Relaxed structures from a DFT study of a vacancy of Ge in free-standing monolayer GeSe (puckered)

They can include metastable forms and reference structures, such as a clean host or a free molecule. Learned potentials proposed many of the starting structures, and made any amorphous part.

A slab (Ge49Se50, charge +2), relaxed in r2SCAN+rVV10:
99
Lattice="18.8253 0 0 0 23.1651 0 0 0 19" pbc="T T F"
Se 1.808 3.391 7.713
Se 5.59 21.628 8.139
Ge 0.001 0.026 8.279
Ge 3.905 4.649 8.32
Ge 7.687 0.164 8.37
Ge 3.705 18.394 8.367
Ge 11.424 23.148 8.4
Se 9.482 2.861 8.541
Ge 7.474 4.45 8.488
Ge 11.349 4.661 8.508
Ge 15.079 4.783 8.543
Ge 0.033 9.196 8.53
Ge 3.771 9.18 8.545
Ge 18.787 18.402 8.476
Ge 15.055 18.47 8.539
Ge 7.452 18.576 8.54
Se 9.46 21.477 8.517
Ge 15.094 23.097 8.478
Se 5.592 2.651 8.641
Se 16.875 2.873 8.646
Se 13.271 2.954 8.621
Se 1.887 7.437 8.643
Ge 7.537 9.183 8.593
Ge 11.261 9.155 8.584
Ge 15.108 9.173 8.561
Ge 3.79 13.794 8.565
Ge 7.531 13.788 8.594
Ge 11.27 13.813 8.62
Ge 15.014 13.83 8.611
Ge 18.821 13.834 8.596
Ge 11.26 18.562 8.579
Se 13.229 21.351 8.612
Se 1.834 21.451 8.578
Se 9.386 7.398 8.708
Se 17.004 7.423 8.674
Se 5.662 7.462 8.691
Se 13.195 7.453 8.674
Se 1.888 12.106 8.729
Se 5.662 12.061 8.746
Se 1.883 16.69 8.658
Se 16.909 16.691 8.693
Se 5.643 16.805 8.725
Se 17.024 21.448 8.659
Ge 3.654 0.086 8.801
Se 9.412 12.075 8.789
Se 13.141 12.082 8.797
Se 16.924 12.128 8.757
Se 13.125 16.811 8.752
Se 9.303 16.905 8.82
Ge 0.297 3.325 9.432
Ge 5.413 20.893 10.393
Se 0.312 1.156 10.624
Se 3.724 5.012 10.794
Se 3.703 19.255 10.84
Se 7.707 0.541 10.863
Se 11.383 0.573 10.872
Se 18.813 19.017 10.928
Se 15.062 0.463 10.956
Ge 9.542 2.332 11.003
Se 7.489 4.994 10.954
Se 11.313 5.129 10.991
Se 15.102 5.188 11.023
Se 3.757 9.733 11.017
Se 15.09 9.712 11.033
Se 0.015 9.765 10.993
Se 3.78 14.416 11.028
Se 15.091 19.13 10.996
Se 11.233 19.207 11.013
Se 7.32 19.55 11.014
Ge 1.707 20.885 11.026
Ge 9.479 21.091 11.004
Ge 5.712 2.041 11.082
Ge 13.24 2.299 11.066
Ge 16.785 2.26 11.141
Se 0.107 5.023 11.122
Ge 5.611 6.736 11.112
Ge 1.966 6.805 11.063
Ge 17.034 6.832 11.097
Ge 13.167 6.915 11.14
Se 7.528 9.723 11.063
Se 11.284 9.689 11.056
Se 0.01 14.448 11.058
Se 7.503 14.432 11.054
Se 11.242 14.499 11.07
Se 15.015 14.455 11.061
Ge 1.901 16.142 11.148
Ge 16.994 20.807 11.121
Ge 13.203 20.865 11.101
Ge 9.355 6.782 11.152
Ge 9.411 11.438 11.245
Ge 13.172 11.418 11.24
Ge 1.898 11.483 11.186
Ge 5.642 11.451 11.208
Ge 16.955 11.477 11.202
Ge 5.631 16.141 11.204
Ge 13.148 16.207 11.217
Ge 16.92 16.166 11.174
Ge 9.348 16.183 11.268
Se 4.357 22.875 11.287

A slab (Ge49Se50), relaxed in r2SCAN+rVV10:
99
Lattice="18.8253 0 0 0 23.1651 0 0 0 19" pbc="T T F"
Se 1.832 3.215 7.865
Ge 18.814 0.032 8.34
Ge 3.872 4.675 8.339
Ge 7.511 4.544 8.432
Ge 7.56 23.077 8.378
Ge 11.322 23.063 8.392
Ge 3.77 0.066 8.496
Ge 11.27 4.631 8.485
Ge 15.007 4.788 8.542
Ge 0.029 9.182 8.504
Ge 3.75 9.189 8.493
Ge 15.109 9.19 8.52
Ge 7.514 9.253 8.523
Ge 11.27 9.266 8.521
Ge 15.073 13.834 8.536
Ge 0.011 13.856 8.537
Ge 3.766 13.868 8.518
Ge 7.51 13.874 8.524
Ge 11.311 13.853 8.543
Ge 11.306 18.442 8.47
Ge 7.527 18.534 8.499
Ge 15.092 18.456 8.497
Ge 18.818 18.475 8.483
Ge 3.738 18.561 8.506
Se 9.464 21.34 8.536
Se 5.653 21.386 8.481
Ge 15.036 23.089 8.473
Se 5.644 2.824 8.559
Se 9.433 2.864 8.567
Se 13.21 2.958 8.632
Se 1.878 7.429 8.621
Se 16.995 7.419 8.645
Se 5.654 7.501 8.628
Se 9.399 7.529 8.633
Se 13.167 7.524 8.623
Se 9.407 16.735 8.617
Se 13.22 16.733 8.644
Se 16.955 16.719 8.648
Se 13.2 21.325 8.569
Se 1.82 21.494 8.575
Se 16.983 21.464 8.649
Se 16.823 2.913 8.651
Se 1.893 12.133 8.666
Se 5.638 12.129 8.662
Se 9.403 12.149 8.665
Se 13.193 12.095 8.679
Se 16.963 12.116 8.675
Se 1.888 16.782 8.657
Se 5.613 16.835 8.664
Ge 0.25 3.271 9.519
Se 0.107 1.131 10.733
Se 7.57 0.477 10.833
Se 11.294 0.526 10.848
Se 3.746 5.056 10.822
Se 14.953 0.446 10.943
Se 3.75 0.485 10.898
Se 7.522 5.133 10.895
Se 11.271 5.208 10.946
Se 11.305 19.036 10.914
Se 18.823 19.094 10.923
Se 3.72 19.249 10.938
Se 7.51 19.154 10.92
Ge 5.579 2.128 11.03
Ge 9.387 2.225 11.009
Se 15.035 5.252 11.007
Ge 1.958 6.81 11.046
Se 15.099 9.747 10.979
Se 0.026 9.781 10.952
Se 3.758 9.777 10.953
Se 7.519 9.818 10.983
Se 11.282 9.812 10.984
Se 0.02 14.448 10.989
Se 15.075 14.426 10.986
Se 3.77 14.473 10.968
Se 7.509 14.483 10.971
Se 11.3 14.455 10.988
Se 15.096 19.098 10.951
Ge 9.425 20.806 11.013
Ge 13.164 20.772 11.038
Ge 1.823 20.93 11.03
Ge 5.608 21.013 10.964
Ge 13.116 2.253 11.065
Ge 16.645 2.262 11.131
Se 0.08 5.042 11.135
Ge 5.623 6.811 11.064
Ge 9.354 6.9 11.081
Ge 16.995 6.853 11.07
Ge 13.11 6.98 11.085
Ge 1.899 11.517 11.112
Ge 5.623 11.53 11.11
Ge 13.203 11.501 11.123
Ge 16.971 11.502 11.118
Ge 9.397 11.553 11.119
Ge 1.889 16.197 11.111
Ge 5.634 16.222 11.111
Ge 9.409 16.208 11.075
Ge 13.199 16.168 11.105
Ge 16.954 16.165 11.109
Ge 16.974 20.814 11.094

A slab (Ge49Se50, net moment 2 μB), relaxed in r2SCAN+rVV10:
99
Lattice="18.8253 0 0 0 23.1651 0 0 0 19" pbc="T T F"
Ge 15.076 13.88 8.147
Ge 11.294 18.459 8.091
Ge 0.01 9.181 8.212
Ge 3.759 9.181 8.214
Ge 7.517 9.184 8.206
Ge 11.294 9.168 8.195
Ge 15.074 9.184 8.202
Ge 0.012 13.872 8.155
Ge 3.755 13.873 8.158
Ge 7.516 13.883 8.153
Ge 11.298 13.907 8.161
Se 9.39 16.738 8.161
Se 13.202 16.744 8.158
Se 5.619 16.814 8.245
Se 16.974 16.823 8.237
Ge 7.515 18.536 8.153
Ge 15.077 18.545 8.156
Ge 0.005 18.604 8.193
Ge 3.768 18.599 8.194
Se 5.666 21.426 8.193
Se 9.434 21.358 8.241
Se 13.154 21.351 8.235
Se 16.924 21.408 8.173
Se 1.889 21.472 8.226
Ge 7.569 23.121 8.202
Ge 11.296 23.095 8.17
Ge 15.022 23.109 8.182
Ge 0.102 4.39 8.295
Ge 3.664 4.385 8.3
Ge 7.45 4.518 8.3
Ge 15.137 4.526 8.294
Ge 11.295 4.593 8.27
Se 1.884 12.132 8.297
Se 5.635 12.142 8.286
Se 16.958 12.14 8.284
Se 9.411 12.162 8.27
Se 13.182 12.16 8.269
Se 1.885 16.863 8.294
Ge 3.768 0.06 8.403
Ge 18.822 0.052 8.364
Se 5.614 2.736 8.439
Se 16.972 2.748 8.432
Se 9.403 2.862 8.354
Se 13.188 2.865 8.353
Se 1.885 7.448 8.358
Se 9.4 7.448 8.363
Se 5.64 7.459 8.37
Se 13.189 7.45 8.359
Se 16.953 7.459 8.363
Se 1.88 2.739 8.768
Se 11.298 0.499 10.641
Se 7.534 9.844 10.647
Se 11.296 9.841 10.63
Se 15.059 9.84 10.644
Se 0.008 14.497 10.602
Se 3.757 14.495 10.607
Se 7.517 14.5 10.6
Se 11.299 14.516 10.604
Se 15.077 14.503 10.593
Ge 9.398 16.252 10.631
Ge 13.197 16.255 10.627
Se 11.296 18.978 10.561
Se 7.525 19.067 10.597
Se 15.07 19.073 10.603
Se 3.775 19.197 10.642
Se 18.815 19.198 10.641
Se 7.606 0.44 10.683
Se 14.99 0.431 10.665
Se 7.508 5.143 10.746
Se 15.084 5.149 10.741
Se 0.001 5.168 10.729
Se 3.765 5.167 10.733
Se 11.296 5.156 10.729
Se 0.001 9.824 10.661
Se 3.765 9.826 10.663
Ge 5.643 11.567 10.746
Ge 9.416 11.579 10.726
Ge 13.179 11.577 10.725
Ge 16.949 11.564 10.745
Ge 1.883 16.235 10.735
Ge 5.637 16.239 10.699
Ge 16.956 16.244 10.69
Ge 9.424 20.731 10.698
Ge 13.166 20.732 10.694
Ge 1.885 20.943 10.685
Ge 5.622 20.979 10.674
Ge 16.975 20.985 10.654
Se 3.83 0.286 10.834
Se 18.762 0.285 10.798
Ge 9.423 2.216 10.801
Ge 13.177 2.21 10.797
Ge 1.883 6.87 10.825
Ge 5.624 6.883 10.839
Ge 9.392 6.873 10.831
Ge 13.199 6.877 10.827
Ge 16.968 6.886 10.833
Ge 1.882 11.557 10.758
Ge 5.604 2.04 10.909
Ge 16.986 2.037 10.896

A slab (Ge49Se50), relaxed in r2SCAN+rVV10:
99
Lattice="18.8253 0 0 0 23.1651 0 0 0 19" pbc="T T F"
Ge 11.295 13.847 7.938
Ge 0.011 13.866 7.997
Ge 3.754 13.866 7.997
Ge 7.516 13.851 7.958
Ge 15.074 13.85 7.958
Se 9.383 16.818 8.001
Se 13.207 16.818 8.002
Ge 11.295 18.539 7.955
Ge 7.493 18.588 8.01
Ge 15.097 18.588 8.01
Se 1.882 2.706 8.125
Ge 0.03 9.084 8.113
Ge 3.735 9.084 8.113
Ge 7.467 9.112 8.095
Ge 11.295 9.126 8.065
Ge 15.124 9.112 8.095
Se 1.883 12.128 8.149
Se 5.63 12.126 8.131
Se 9.402 12.113 8.106
Se 13.188 12.113 8.106
Se 16.961 12.126 8.131
Se 5.598 16.866 8.12
Se 16.992 16.865 8.12
Ge 0.016 18.648 8.126
Ge 3.749 18.648 8.126
Ge 11.296 23.135 8.106
Ge 7.537 0.033 8.214
Ge 15.055 0.034 8.215
Ge 11.296 4.606 8.234
Se 9.383 7.412 8.248
Se 13.207 7.412 8.247
Se 1.883 16.898 8.197
Se 9.402 21.414 8.154
Se 13.189 21.414 8.154
Se 5.584 21.575 8.249
Se 9.409 2.869 8.342
Se 13.182 2.869 8.343
Ge 0.068 4.39 8.301
Ge 3.697 4.389 8.3
Ge 7.46 4.503 8.27
Ge 15.131 4.503 8.271
Se 5.606 7.366 8.335
Se 16.985 7.366 8.335
Se 17.008 21.575 8.25
Se 5.582 2.71 8.388
Se 17.009 2.711 8.39
Se 1.883 7.346 8.358
Se 1.883 21.639 8.367
Ge 0.043 0.223 8.67
Ge 3.723 0.222 8.668
Se -0.001 14.488 10.45
Se 3.766 14.488 10.45
Se 7.532 14.502 10.4
Se 11.295 14.516 10.371
Se 15.058 14.501 10.4
Se 11.295 19.028 10.43
Se 0.005 9.841 10.529
Se 3.76 9.841 10.529
Se 7.52 9.828 10.515
Se 11.295 9.809 10.493
Se 15.07 9.828 10.515
Ge 9.406 16.256 10.451
Ge 13.184 16.256 10.451
Se 7.513 19.099 10.464
Se 15.078 19.099 10.464
Se 11.296 0.481 10.586
Ge 1.883 11.572 10.61
Ge 5.637 11.569 10.592
Ge 9.409 11.554 10.566
Ge 13.181 11.553 10.566
Ge 16.953 11.569 10.591
Ge 1.883 16.218 10.62
Ge 5.646 16.232 10.556
Ge 16.944 16.232 10.556
Se 0 19.196 10.59
Se 3.765 19.196 10.59
Ge 9.414 20.772 10.596
Ge 13.177 20.772 10.596
Se 7.61 0.483 10.691
Se 14.982 0.482 10.692
Se 7.515 5.131 10.708
Se 15.075 5.132 10.708
Se 11.295 5.208 10.682
Ge 9.375 6.905 10.731
Ge 13.216 6.905 10.731
Ge 5.634 20.956 10.704
Ge 16.956 20.955 10.705
Ge 9.447 2.22 10.797
Ge 13.145 2.22 10.798
Se 0.034 5.029 10.757
Se 3.731 5.028 10.756
Ge 1.883 6.774 10.848
Ge 5.578 6.801 10.82
Ge 17.013 6.802 10.82
Ge 1.882 20.939 10.797
Ge 5.635 2.139 10.933
Ge 16.956 2.139 10.934
Se 3.844 0.431 11.061
Se 18.748 0.434 11.062

A slab (Ge49Se50), relaxed in r2SCAN+rVV10:
99
Lattice="18.8253 0 0 0 23.1651 0 0 0 19" pbc="T T F"
Se 5.708 21.545 7.859
Ge 7.685 0.079 8.15
Ge 3.722 18.437 8.141
Ge 18.777 18.539 8.335
Ge 7.465 18.551 8.295
Se 9.474 21.436 8.31
Ge 11.396 23.139 8.259
Ge 15.038 23.065 8.338
Se 9.486 2.933 8.448
Ge 7.485 4.539 8.441
Ge 11.399 4.666 8.437
Ge 3.764 13.807 8.391
Ge 7.521 13.775 8.394
Ge -0.001 13.869 8.444
Se 5.645 16.785 8.436
Ge 11.235 18.492 8.351
Ge 15.002 18.502 8.37
Se 13.155 21.331 8.437
Se 16.883 21.335 8.401
Se 1.853 21.511 8.355
Ge 18.728 0.054 8.526
Ge 3.618 0.161 8.517
Se 5.659 2.698 8.525
Se 13.265 2.91 8.53
Ge 3.64 4.3 8.452
Ge 15.23 4.552 8.526
Ge 11.318 9.137 8.483
Ge 0.029 9.176 8.506
Ge 3.745 9.16 8.486
Ge 7.519 9.157 8.467
Ge 15.129 9.177 8.504
Ge 11.257 13.845 8.452
Ge 15.038 13.885 8.462
Se 13.086 16.741 8.495
Se 1.859 16.776 8.456
Se 16.926 16.784 8.495
Ge 0.231 4.254 8.589
Se 5.639 7.45 8.629
Se 9.412 7.415 8.624
Se 13.242 7.447 8.643
Se 1.871 12.124 8.6
Se 5.632 12.071 8.576
Se 9.41 12.072 8.598
Se 13.157 12.149 8.63
Se 16.935 12.168 8.634
Se 9.288 16.833 8.57
Se 17.026 2.725 8.675
Se 1.879 7.444 8.665
Se 16.993 7.448 8.684
Se 2.018 2.546 9.105
Ge 5.444 20.885 10.102
Se 3.77 19.237 10.569
Se 7.705 0.485 10.651
Se 11.347 0.535 10.727
Se 15.011 0.42 10.818
Se 7.479 14.443 10.836
Se 3.768 14.492 10.829
Se 11.177 19.114 10.787
Se 14.999 19.054 10.8
Se 18.812 19.166 10.77
Se 7.334 19.505 10.766
Ge 1.758 20.991 10.801
Ge 9.47 21.018 10.787
Ge 5.714 1.983 10.925
Ge 9.518 2.28 10.875
Se 3.812 5.08 10.888
Se 7.517 5.055 10.906
Se 11.338 5.123 10.916
Se 3.759 9.796 10.935
Se 7.527 9.773 10.916
Se 11.302 9.766 10.926
Se 15.076 9.825 10.947
Se 0.015 14.545 10.882
Se 11.224 14.509 10.891
Se 15.032 14.55 10.893
Ge 1.905 16.241 10.927
Ge 5.64 16.2 10.917
Ge 13.157 20.775 10.913
Ge 16.932 20.935 10.881
Se 18.779 0.194 10.986
Ge 13.246 2.23 10.958
Se 0.047 5.063 10.995
Se 15.127 5.107 10.983
Se 0.008 9.837 10.953
Ge 5.646 11.503 11.046
Ge 9.327 16.188 11.021
Ge 13.122 16.269 10.965
Ge 16.925 16.278 10.965
Se 4.36 22.874 11.002
Ge 17.026 1.986 11.117
Ge 1.928 6.774 11.116
Ge 5.633 6.809 11.077
Ge 9.401 6.799 11.069
Ge 13.246 6.841 11.097
Ge 17.037 6.811 11.141
Ge 1.896 11.544 11.067
Ge 9.408 11.491 11.054
Ge 13.168 11.52 11.079
Ge 16.953 11.562 11.089

A slab (Ge49Se50, charge +1, net moment 1 μB), relaxed in r2SCAN+rVV10:
99
Lattice="18.8253 0 0 0 23.1651 0 0 0 19" pbc="T T F"
Se 5.677 21.574 7.873
Ge 3.735 18.377 8.087
Ge 11.398 0.022 8.204
Ge 7.685 0.144 8.174
Ge 18.789 18.463 8.21
Se 16.927 21.342 8.18
Se 1.9 21.403 8.232
Ge 15.077 23.103 8.176
Ge 18.801 23.157 8.197
Ge 7.469 18.526 8.262
Ge 11.254 18.526 8.299
Ge 15.027 18.498 8.275
Se 13.179 21.378 8.307
Se 9.46 21.483 8.268
Se 9.459 2.908 8.427
Ge 15.17 4.598 8.44
Ge 11.37 4.655 8.409
Ge 3.773 13.788 8.386
Ge 7.526 13.774 8.403
Ge 11.255 13.827 8.432
Ge 15.024 13.842 8.413
Ge 18.82 13.832 8.404
Se 1.87 16.714 8.394
Se 5.665 16.746 8.428
Se 16.911 16.744 8.419
Ge 3.682 0.037 8.502
Se 5.596 2.706 8.549
Se 17.008 2.828 8.535
Se 13.245 2.904 8.451
Ge 3.672 4.433 8.53
Ge 0.1 4.491 8.506
Ge 7.46 4.521 8.461
Ge 3.761 9.132 8.483
Ge 7.512 9.129 8.499
Ge 11.28 9.133 8.49
Ge 0.024 9.157 8.471
Ge 15.084 9.193 8.486
Se 13.108 16.776 8.462
Se 9.316 16.853 8.547
Se 9.391 7.388 8.647
Se 13.205 7.451 8.625
Se 1.877 12.103 8.587
Se 5.645 12.061 8.587
Se 9.407 12.066 8.609
Se 13.136 12.117 8.613
Se 16.926 12.131 8.599
Se 1.887 7.404 8.664
Se 5.635 7.405 8.665
Se 16.959 7.46 8.654
Se 1.867 2.797 8.786
Ge 5.446 20.834 10.114
Se 3.75 19.191 10.53
Se 0.086 0.318 10.642
Se 18.794 19.131 10.643
Se 15.106 0.423 10.666
Se 7.703 0.494 10.677
Se 11.38 0.53 10.689
Se 15.063 19.146 10.71
Se 11.234 19.184 10.73
Se 7.361 19.49 10.738
Ge 1.758 20.932 10.689
Ge 16.974 20.946 10.651
Ge 9.486 21.054 10.744
Se 0.003 14.52 10.841
Se 3.765 14.476 10.825
Se 7.5 14.452 10.847
Se 15.027 14.525 10.844
Ge 13.198 20.868 10.788
Ge 5.694 1.967 10.947
Ge 17.101 2.034 10.949
Ge 13.303 2.218 10.875
Ge 9.542 2.286 10.863
Se 7.502 5.009 10.933
Se 11.333 5.078 10.896
Se 15.106 5.102 10.917
Se 0 9.807 10.918
Se 3.756 9.777 10.929
Se 7.524 9.761 10.946
Se 11.288 9.751 10.938
Se 15.055 9.815 10.937
Se 11.242 14.529 10.873
Ge 1.893 16.217 10.882
Ge 5.64 16.187 10.921
Ge 13.143 16.266 10.934
Ge 16.921 16.253 10.902
Se 0.001 5.118 10.965
Se 3.766 5.082 10.974
Ge 9.344 16.208 11.008
Se 4.352 22.809 11.008
Ge 1.89 6.808 11.127
Ge 5.638 6.787 11.122
Ge 9.399 6.756 11.092
Ge 13.223 6.821 11.078
Ge 16.972 6.848 11.116
Ge 1.886 11.52 11.056
Ge 5.642 11.49 11.06
Ge 9.406 11.482 11.074
Ge 13.151 11.511 11.074
Ge 16.944 11.539 11.062

A slab (Ge49Se50, charge +1, net moment 1 μB), relaxed in r2SCAN+rVV10:
99
Lattice="18.8253 0 0 0 23.1651 0 0 0 19" pbc="T T F"
Ge 0.04 23.032 7.92
Se 16.871 3.051 8.211
Ge 14.945 4.742 8.222
Ge 15.113 23.117 8.171
Se 13.149 2.915 8.343
Ge 0.011 4.629 8.29
Ge 11.219 4.601 8.292
Ge 7.451 9.135 8.326
Ge 0.026 9.207 8.304
Ge 11.212 9.226 8.315
Ge 15.026 9.253 8.276
Ge 15.057 13.849 8.317
Ge 0.026 13.86 8.33
Ge 0.02 18.457 8.291
Ge 11.339 18.476 8.333
Ge 15.096 18.45 8.295
Se 5.715 21.338 8.326
Se 1.925 21.351 8.261
Se 16.985 21.372 8.341
Ge 7.599 23.073 8.319
Ge 11.344 23.105 8.261
Ge 7.437 4.543 8.427
Se 13.124 7.528 8.402
Se 16.929 7.51 8.395
Ge 3.772 9.173 8.353
Se 13.15 12.125 8.408
Se 16.959 12.124 8.412
Ge 3.784 13.882 8.366
Ge 7.518 13.899 8.379
Ge 11.266 13.879 8.353
Se 13.217 16.728 8.449
Se 16.964 16.707 8.412
Ge 3.786 18.543 8.379
Ge 7.557 18.556 8.436
Se 9.483 21.349 8.396
Se 13.24 21.393 8.384
Ge 3.825 23.107 8.434
Se 9.356 2.845 8.458
Se 1.902 7.45 8.507
Se 5.581 7.371 8.519
Se 9.354 7.446 8.46
Se 1.91 12.134 8.456
Se 9.381 12.149 8.467
Se 5.655 12.151 8.494
Se 1.927 16.77 8.467
Se 5.664 16.823 8.518
Se 9.439 16.774 8.464
Se 5.551 2.761 8.625
Ge 3.571 4.272 8.71
Se 1.579 2.675 8.766
Se 0.345 0.976 10.205
Se 15.188 0.615 10.605
Ge 17.025 2.41 10.625
Se 11.381 0.54 10.719
Se 15.026 5.203 10.711
Se 18.75 5.215 10.748
Se 15.041 9.818 10.74
Se 0.003 19.062 10.728
Se 15.134 19.105 10.749
Se 7.626 0.404 10.801
Ge 13.245 2.303 10.789
Se 11.274 5.163 10.764
Se 3.76 9.806 10.801
Se 7.5 9.775 10.777
Se 11.264 9.808 10.775
Se 18.818 9.806 10.759
Se 0.017 14.436 10.79
Se 11.301 14.442 10.812
Se 15.076 14.404 10.78
Se 3.779 14.464 10.824
Se 7.537 14.5 10.838
Se 11.389 19.081 10.78
Se 3.724 19.227 10.822
Ge 17.007 20.829 10.816
Ge 1.816 20.9 10.751
Ge 5.623 20.978 10.831
Se 3.839 0.211 10.877
Ge 9.448 2.208 10.904
Se 7.5 5.126 10.875
Ge 9.38 6.876 10.924
Ge 13.135 6.922 10.859
Ge 16.893 6.96 10.855
Ge 1.879 11.539 10.91
Ge 5.646 11.53 10.943
Ge 9.373 11.523 10.916
Ge 13.153 11.549 10.864
Ge 16.934 11.544 10.869
Ge 13.203 16.15 10.917
Ge 1.891 16.184 10.933
Ge 9.435 16.222 10.934
Ge 16.953 16.156 10.885
Se 7.58 19.109 10.861
Ge 9.477 20.799 10.888
Ge 13.249 20.829 10.86
Se 3.703 5.141 11.002
Ge 1.822 6.915 10.965
Ge 5.623 6.865 10.991
Ge 5.651 16.22 10.974
Ge 5.606 1.965 11.08

A slab (Ge49Se50, charge +1, net moment 1 μB), relaxed in r2SCAN+rVV10:
99
Lattice="18.8253 0 0 0 23.1651 0 0 0 19" pbc="T T F"
Se 1.955 2.679 8.045
Se 16.875 2.678 8.059
Ge 3.731 4.424 8.153
Ge 15.1 4.422 8.158
Ge 0.003 9.1 8.171
Ge 3.72 9.117 8.176
Ge 15.111 9.118 8.177
Ge 7.498 9.166 8.242
Ge 11.332 9.167 8.243
Ge 0.002 0.127 8.279
Ge 3.746 0.142 8.319
Ge 15.083 0.141 8.328
Se 5.718 2.79 8.327
Se 13.115 2.787 8.336
Ge 7.559 4.542 8.259
Ge 11.276 4.539 8.26
Se 1.867 7.367 8.251
Se 5.628 7.402 8.293
Se 13.202 7.405 8.293
Se 16.963 7.366 8.252
Se 9.415 7.459 8.309
Ge 11.296 13.849 8.326
Ge 0.002 13.859 8.299
Ge 3.761 13.857 8.309
Ge 7.535 13.85 8.325
Ge 15.068 13.856 8.31
Ge 0.002 18.536 8.274
Ge 3.76 18.557 8.339
Ge 15.07 18.559 8.342
Se 9.416 2.802 8.417
Se 1.881 12.126 8.398
Se 5.648 12.121 8.405
Se 9.415 12.102 8.422
Se 13.182 12.119 8.407
Se 16.948 12.125 8.398
Se 1.886 16.801 8.421
Se 16.944 16.802 8.423
Ge 7.522 18.591 8.447
Ge 11.308 18.592 8.45
Se 5.639 21.416 8.448
Se 13.191 21.416 8.447
Se 1.884 21.539 8.355
Se 16.945 21.539 8.357
Ge 7.531 23.099 8.381
Ge 11.297 23.1 8.383
Se 5.652 16.829 8.46
Se 13.178 16.831 8.463
Se 9.416 16.851 8.484
Se 9.415 21.349 8.478
Ge 1.861 2.467 10.454
Ge 16.965 2.462 10.47
Se 0.004 0.719 10.739
Se 3.706 5.021 10.677
Se 15.124 5.029 10.68
Se 7.526 5.166 10.718
Se 11.304 5.168 10.718
Ge 1.823 6.729 10.715
Ge 17.009 6.731 10.715
Se 0.003 9.675 10.657
Se 3.741 9.701 10.658
Se 7.509 9.723 10.717
Se 11.32 9.723 10.718
Se 15.09 9.7 10.66
Se 0.003 19.19 10.715
Se 7.526 0.532 10.845
Se 11.3 0.528 10.848
Se 15.097 0.649 10.811
Se 3.73 0.659 10.801
Ge 5.662 2.315 10.813
Ge 13.166 2.308 10.823
Se 0.003 5.065 10.777
Ge 5.579 6.815 10.75
Ge 13.25 6.819 10.75
Ge 9.415 6.91 10.777
Ge 1.865 11.424 10.838
Ge 5.608 11.447 10.843
Ge 13.222 11.446 10.845
Ge 16.966 11.423 10.838
Se 0.002 14.452 10.757
Se 3.757 14.452 10.768
Se 7.528 14.451 10.783
Se 11.302 14.45 10.783
Se 15.073 14.451 10.768
Se 3.723 19.158 10.792
Se 15.107 19.161 10.795
Ge 1.871 20.939 10.811
Ge 16.961 20.94 10.812
Ge 9.414 2.26 10.9
Ge 9.414 11.446 10.864
Ge 1.877 16.191 10.878
Ge 5.642 16.185 10.907
Ge 9.415 16.193 10.923
Ge 13.188 16.185 10.91
Ge 16.952 16.191 10.88
Se 7.507 19.112 10.913
Se 11.322 19.114 10.916
Ge 5.615 20.888 10.899
Ge 13.215 20.89 10.899
Ge 9.414 20.837 10.955

A slab (Ge49Se50, charge +1, net moment 3 μB), relaxed in r2SCAN+rVV10:
99
Lattice="18.8253 0 0 0 23.1651 0 0 0 19" pbc="T T F"
Se 5.67 21.457 8.076
Se 16.921 21.457 8.075
Ge 7.584 0.008 8.206
Ge 15.006 0.008 8.206
Ge 11.295 9.129 8.235
Ge 7.523 9.163 8.245
Ge 15.068 9.163 8.244
Ge 0.006 13.856 8.202
Ge 3.76 13.856 8.202
Ge 7.528 13.869 8.2
Ge 11.295 13.895 8.221
Ge 15.063 13.869 8.2
Ge 11.295 18.528 8.194
Ge 3.767 18.56 8.183
Ge 7.511 18.567 8.22
Ge 15.08 18.567 8.219
Ge 18.823 18.56 8.182
Se 1.883 21.457 8.219
Ge 11.295 23.148 8.213
Ge 7.439 4.514 8.337
Ge 15.151 4.514 8.335
Ge 11.295 4.597 8.328
Ge 0.007 9.178 8.251
Ge 3.759 9.178 8.252
Se 1.883 12.123 8.347
Se 5.646 12.134 8.341
Se 16.945 12.134 8.34
Se 9.42 12.152 8.34
Se 13.17 12.152 8.34
Se 1.883 16.836 8.335
Se 5.638 16.818 8.3
Se 9.395 16.809 8.274
Se 13.195 16.808 8.274
Se 16.953 16.818 8.299
Se 9.434 21.398 8.274
Se 13.157 21.398 8.274
Ge 0.019 0.057 8.372
Ge 3.747 0.058 8.373
Se 9.398 2.859 8.39
Se 13.192 2.859 8.39
Ge 0.143 4.342 8.361
Ge 3.623 4.342 8.362
Se 1.883 7.449 8.395
Se 5.638 7.447 8.399
Se 9.398 7.41 8.411
Se 13.193 7.41 8.41
Se 16.953 7.447 8.399
Se 5.602 2.712 8.475
Se 16.988 2.712 8.473
Se 1.883 2.666 8.942
Ge 5.577 20.997 10.511
Ge 17.014 20.996 10.511
Se 3.787 19.217 10.637
Se 18.804 19.217 10.636
Se 7.589 0.419 10.71
Se 15.003 0.419 10.71
Se 11.295 0.522 10.694
Se 3.768 9.811 10.708
Se 7.534 9.816 10.692
Se 11.296 9.802 10.675
Se 15.057 9.816 10.692
Se 18.823 9.811 10.707
Se 0.005 14.488 10.658
Se 3.76 14.487 10.658
Se 7.524 14.498 10.654
Se 11.295 14.533 10.673
Se 15.067 14.498 10.653
Ge 9.393 16.253 10.738
Ge 13.198 16.252 10.738
Se 11.295 19.063 10.663
Se 7.508 19.162 10.679
Se 15.083 19.162 10.679
Ge 9.426 20.823 10.746
Ge 13.164 20.823 10.746
Ge 1.883 20.943 10.682
Se 3.93 0.108 10.848
Se 18.661 0.109 10.846
Ge 9.411 2.229 10.838
Ge 13.18 2.229 10.838
Se 7.495 5.12 10.785
Se 11.295 5.123 10.791
Se 15.096 5.119 10.784
Se 0.001 5.163 10.779
Se 3.765 5.164 10.78
Ge 1.883 11.54 10.813
Ge 5.649 11.545 10.804
Ge 9.419 11.542 10.795
Ge 13.172 11.542 10.795
Ge 16.942 11.545 10.804
Ge 1.883 16.213 10.789
Ge 5.641 16.226 10.762
Ge 16.95 16.226 10.761
Ge 5.608 2.027 10.925
Ge 16.983 2.028 10.922
Ge 9.386 6.848 10.881
Ge 13.205 6.848 10.881
Ge 1.883 6.873 10.866
Ge 5.622 6.879 10.869
Ge 16.969 6.879 10.869
